Relaxed structures: P63/mmc CaIn2P2(0001) on R-3m GaGeTe(0001)

1 cell of CaIn2P2(0001) on 1 of GaGeTe(0001), with [1-210] along [1-210]; the film is strained by +0.4% and +0.4% in the plane and −0.2% along its normal. The learned potential PET-MAD placed the film on the substrate, for up to three pairs of terminations. DFT then relaxed up to 6 Å on each side of the interface, with the rest of the substrate held and the rest of the film rigid, and the same atoms of each slab alone.

The interface (3 Ca, 4 Ga, 4 Ge, 6 In, 6 P and 4 Te atoms), relaxed in r2SCAN+rVV10:
27
Lattice="4.0539 0 0 -2.0269 3.5107 0 0 0 60.48" pbc="T T F"
Te 0.008 0.002 7.373
Ga 2.033 1.173 8.63
Ge 2.028 1.17 11.053
Ge 0 2.341 11.865
Ga 0 2.341 14.289
Te 0 0 15.549
Te 0 2.341 19.115
Ga 0 0 20.375
Ge 0 0 22.799
Ge 2.026 1.171 23.596
Ga 2.068 1.147 26.034
Te 0.046 2.314 27.36
In 4.008 0.026 29.802
P 1.979 1.197 30.984
Ca -0.042 2.364 32.776
P 4.011 0.024 34.557
In 1.984 1.194 35.728
In 1.984 1.195 38.51
P 4.011 0.024 39.681
Ca -0.043 2.365 41.466
P 1.984 1.194 43.25
In 4.011 0.024 44.422
In 4.011 0.024 47.203
P 1.984 1.195 48.375
Ca -0.044 2.368 50.184
P 4.009 0.026 51.907
In 1.985 1.194 53.158

The strained slab of P63/mmc CaIn2P2(0001) alone (3 Ca, 6 In and 6 P atoms), relaxed in r2SCAN+rVV10:
15
Lattice="4.0539 0 0 -2.0269 3.5107 0 0 0 38.4" pbc="T T F"
In 2.024 3.51 7.534
P 2.024 1.17 8.723
Ca -0.003 2.34 10.506
P 2.024 3.51 12.293
In 2.024 1.17 13.464
In 2.024 1.17 16.246
P 2.024 3.51 17.417
Ca -0.003 2.34 19.201
P 2.024 1.17 20.986
In 2.024 3.51 22.157
In 2.024 3.51 24.939
P 2.024 1.17 26.11
Ca -0.005 2.343 27.92
P 4.049 0.002 29.643
In 2.024 1.169 30.893
